Relaxed crystal structures

Ac3P2S (Immm), relaxed in r2SCAN+rVV10:
{"group": "Immm", "cell": {"a": 4.403, "b": 6.212, "c": 13.189}, "sites": [["Ac", "2a", 0, 0, 0], ["Ac", "4i", 0, 0, 0.3301], ["P", "4j", 0.5, 0, 0.166], ["S", "2d", 0.5, 0, 0.5]]}

AcSCl (R-3m), relaxed in r2SCAN+rVV10:
{"group": "R-3m", "cell": {"a": 4.976, "c": 24.513}, "sites": [["Ac", "6c", 0, 0, 0.2421], ["S", "6c", 0, 0, 0.1214], ["Cl", "6c", 0, 0, 0.3708]]}

AcSBr (R-3m), relaxed in r2SCAN+rVV10:
{"group": "R-3m", "cell": {"a": 5.015, "c": 26.093}, "sites": [["Ac", "6c", 0, 0, 0.2369], ["S", "6c", 0, 0, 0.1245], ["Br", "6c", 0, 0, 0.3724]]}

AcSBr (R-3m), relaxed in r2SCAN:
{"group": "R-3m", "cell": {"a": 5.019, "c": 26.65}, "sites": [["Ac", "6c", 0, 0, 0.2358], ["S", "6c", 0, 0, 0.1255], ["Br", "6c", 0, 0, 0.3734]]}

AcSBr (R-3m), relaxed in r2SCAN+rVV10:
{"group": "R-3m", "cell": {"a": 4.859, "c": 29.707}, "sites": [["Ac", "6c", 0, 0, 0.397], ["S", "6c", 0, 0, 0.2972], ["Br", "6c", 0, 0, 0.1205]]}

AcSBr (Pbca), relaxed in r2SCAN+rVV10:
{"group": "Pbca", "cell": {"a": 7.187, "b": 14.523, "c": 7.384}, "sites": [["Ac", "8c", 0.2429, 0.0948, 0.0294], ["S", "8c", 0.0005, 0.0216, 0.7427], ["Br", "8c", 0.1595, 0.7041, 0.397]]}

AcSBr (Pnma), relaxed in r2SCAN+rVV10:
{"group": "Pnma", "cell": {"a": 8.062, "b": 4.76, "c": 8.91}, "sites": [["Ac", "4c", 0.2877, 0.25, 0.1118], ["S", "4c", 0.1512, 0.25, 0.4248], ["Br", "4c", 0.0229, 0.25, 0.8355]]}

AcSCl (Pnma), relaxed in r2SCAN+rVV10:
{"group": "Pnma", "cell": {"a": 7.688, "b": 4.73, "c": 8.889}, "sites": [["Ac", "4c", 0.2701, 0.25, 0.1034], ["S", "4c", 0.1515, 0.25, 0.4202], ["Cl", "4c", 0.0179, 0.25, 0.8354]]}

AcSCl (Pbca), relaxed in r2SCAN+rVV10:
{"group": "Pbca", "cell": {"a": 7.152, "b": 14.136, "c": 7.252}, "sites": [["Ac", "8c", 0.2439, 0.1005, 0.0321], ["S", "8c", 0.0007, 0.0222, 0.7435], ["Cl", "8c", 0.1211, 0.7142, 0.3707]]}

AcSCl (Pnma), relaxed in r2SCAN+rVV10:
{"group": "Pnma", "cell": {"a": 9.921, "b": 4.982, "c": 7.05}, "sites": [["Ac", "4c", 0.1267, 0.25, 0.285], ["S", "4c", 0.3612, 0.25, 0.0155], ["Cl", "4c", 0.3918, 0.25, 0.5162]]}

AcSCl (F-43m), relaxed in r2SCAN+rVV10:
{"group": "F-43m", "cell": {"a": 7.026}, "sites": [["Ac", "4a", 0, 0, 0], ["S", "4c", 0.25, 0.25, 0.25], ["Cl", "4d", 0.75, 0.75, 0.75]]}
